Relaxed structures from a DFT study of atomic O adsorbed on bare anatase TiO2(001)

They can include metastable forms and reference structures, such as a clean host or a free molecule. Learned potentials proposed many of the starting structures, and made any amorphous part.

A slab (73 O and 36 Ti atoms), relaxed in r2SCAN+rVV10 with the first 54 atoms held:
109
Lattice="11.3252 0 0 0 11.3252 0 0 0 25" pbc="T T F"
O 3.769 2.027 5
O 7.544 2.027 5
O 11.319 2.027 5
O 3.769 5.802 5
O 7.544 5.802 5
O 11.319 5.802 5
O 3.769 9.577 5
O 7.544 9.577 5
O 11.319 9.577 5
Ti 3.769 3.681 5.552
Ti 7.544 3.681 5.552
Ti 11.319 3.681 5.552
Ti 3.769 7.456 5.552
Ti 7.544 7.456 5.552
Ti 11.319 7.456 5.552
Ti 3.769 11.231 5.552
Ti 7.544 11.231 5.552
Ti 11.319 11.231 5.552
O 1.882 0.134 5.915
O 5.657 0.134 5.915
O 9.432 0.134 5.915
O 1.882 3.909 5.915
O 5.657 3.909 5.915
O 9.432 3.909 5.915
O 1.882 7.684 5.915
O 5.657 7.684 5.915
O 9.432 7.684 5.915
O 3.769 3.637 7.476
O 7.544 3.637 7.476
O 11.319 3.637 7.476
O 3.769 7.412 7.476
O 7.544 7.412 7.476
O 11.319 7.412 7.476
O 3.769 11.187 7.476
O 7.544 11.187 7.476
O 11.319 11.187 7.476
Ti 1.881 3.761 7.87
Ti 5.657 3.761 7.87
Ti 9.432 3.761 7.87
Ti 1.881 7.536 7.87
Ti 5.657 7.536 7.87
Ti 9.432 7.536 7.87
Ti 1.881 11.311 7.87
Ti 5.657 11.311 7.87
Ti 9.432 11.311 7.87
O 1.881 1.839 8.29
O 5.657 1.839 8.29
O 9.432 1.839 8.29
O 1.881 5.614 8.29
O 5.657 5.614 8.29
O 9.432 5.614 8.29
O 1.881 9.389 8.29
O 5.657 9.389 8.29
O 9.432 9.389 8.29
O 1.894 7.501 9.85
O 9.419 7.501 9.85
O 1.881 3.735 9.856
O 5.657 3.723 9.859
O 9.432 3.735 9.856
O 5.657 7.502 9.857
O 1.836 11.28 9.872
O 5.656 11.279 9.856
O 9.477 11.28 9.872
Ti 1.854 1.856 10.286
Ti 5.657 1.874 10.284
Ti 9.459 1.856 10.286
Ti 1.901 5.632 10.262
Ti 9.412 5.632 10.262
Ti 5.657 5.65 10.271
Ti 1.876 9.405 10.277
Ti 5.657 9.429 10.272
Ti 9.437 9.405 10.277
O 3.763 1.745 10.674
O 7.55 1.745 10.674
O 11.319 1.91 10.704
O 3.772 5.529 10.663
O 7.541 5.529 10.663
O 11.319 5.626 10.669
O 3.77 9.313 10.66
O 7.543 9.313 10.66
O 11.319 9.312 10.689
O 1.873 2.01 12.242
O 5.657 1.984 12.245
O 9.44 2.01 12.242
O 1.883 5.762 12.223
O 5.657 5.763 12.225
O 9.43 5.762 12.223
O 1.888 9.42 12.226
O 9.425 9.421 12.226
O 5.657 9.533 12.23
Ti 3.761 1.754 12.588
Ti 7.552 1.754 12.588
Ti 3.777 5.549 12.597
Ti 7.537 5.549 12.597
Ti 11.319 5.762 12.559
Ti 3.773 9.294 12.588
Ti 7.54 9.294 12.588
Ti 11.319 9.301 12.633
Ti 11.319 2.241 12.681
O 3.745 0.087 13.108
O 7.568 0.086 13.108
O 3.769 3.897 13.143
O 7.544 3.897 13.143
O 3.793 7.636 13.148
O 7.52 7.636 13.148
O 11.319 3.976 13.207
O 11.319 7.551 13.19
O 11.319 11.039 13.281
O 11.319 0.899 14.014

A slab (72 O and 36 Ti atoms), relaxed in r2SCAN+rVV10 with the first 54 atoms held:
108
Lattice="11.3252 0 0 0 11.3252 0 0 0 25" pbc="T T F"
O 3.769 2.027 5
O 7.544 2.027 5
O 11.319 2.027 5
O 3.769 5.802 5
O 7.544 5.802 5
O 11.319 5.802 5
O 3.769 9.577 5
O 7.544 9.577 5
O 11.319 9.577 5
Ti 3.769 3.681 5.552
Ti 7.544 3.681 5.552
Ti 11.319 3.681 5.552
Ti 3.769 7.456 5.552
Ti 7.544 7.456 5.552
Ti 11.319 7.456 5.552
Ti 3.769 11.231 5.552
Ti 7.544 11.231 5.552
Ti 11.319 11.231 5.552
O 1.882 0.134 5.915
O 5.657 0.134 5.915
O 9.432 0.134 5.915
O 1.882 3.909 5.915
O 5.657 3.909 5.915
O 9.432 3.909 5.915
O 1.882 7.684 5.915
O 5.657 7.684 5.915
O 9.432 7.684 5.915
O 3.769 3.637 7.476
O 7.544 3.637 7.476
O 11.319 3.637 7.476
O 3.769 7.412 7.476
O 7.544 7.412 7.476
O 11.319 7.412 7.476
O 3.769 11.187 7.476
O 7.544 11.187 7.476
O 11.319 11.187 7.476
Ti 1.881 3.761 7.87
Ti 5.657 3.761 7.87
Ti 9.432 3.761 7.87
Ti 1.881 7.536 7.87
Ti 5.657 7.536 7.87
Ti 9.432 7.536 7.87
Ti 1.881 11.311 7.87
Ti 5.657 11.311 7.87
Ti 9.432 11.311 7.87
O 1.881 1.839 8.29
O 5.657 1.839 8.29
O 9.432 1.839 8.29
O 1.881 5.614 8.29
O 5.657 5.614 8.29
O 9.432 5.614 8.29
O 1.881 9.389 8.29
O 5.657 9.389 8.29
O 9.432 9.389 8.29
O 1.881 3.734 9.859
O 5.657 3.726 9.858
O 9.433 3.734 9.859
O 1.881 7.509 9.859
O 5.657 7.501 9.858
O 9.432 7.509 9.859
O 1.881 11.284 9.859
O 5.657 11.276 9.857
O 9.432 11.284 9.859
Ti 1.883 1.847 10.274
Ti 9.431 1.847 10.274
Ti 5.657 1.878 10.274
Ti 1.883 5.622 10.274
Ti 9.431 5.622 10.274
Ti 5.657 5.653 10.274
Ti 1.883 9.397 10.274
Ti 5.657 9.428 10.274
Ti 9.431 9.397 10.274
O 3.772 1.759 10.665
O 7.542 1.759 10.665
O 11.319 1.913 10.664
O 3.772 5.534 10.665
O 7.542 5.534 10.665
O 11.319 5.688 10.664
O 3.772 9.309 10.665
O 7.542 9.309 10.665
O 11.319 9.463 10.664
O 1.885 1.89 12.236
O 9.429 1.89 12.236
O 5.657 1.951 12.234
O 1.885 5.665 12.236
O 5.657 5.726 12.235
O 9.429 5.665 12.236
O 1.885 9.44 12.236
O 9.429 9.44 12.236
O 5.657 9.501 12.235
Ti 3.773 1.722 12.591
Ti 7.54 1.722 12.591
Ti 11.319 2.045 12.587
Ti 3.773 5.497 12.591
Ti 7.54 5.497 12.591
Ti 11.319 5.819 12.588
Ti 3.773 9.272 12.591
Ti 7.541 9.272 12.591
Ti 11.319 9.595 12.588
O 3.776 0.058 13.132
O 7.537 0.058 13.132
O 11.32 3.724 13.114
O 3.776 3.833 13.132
O 7.537 3.833 13.132
O 11.319 7.499 13.114
O 3.777 7.609 13.132
O 7.537 7.609 13.132
O 11.319 11.273 13.114
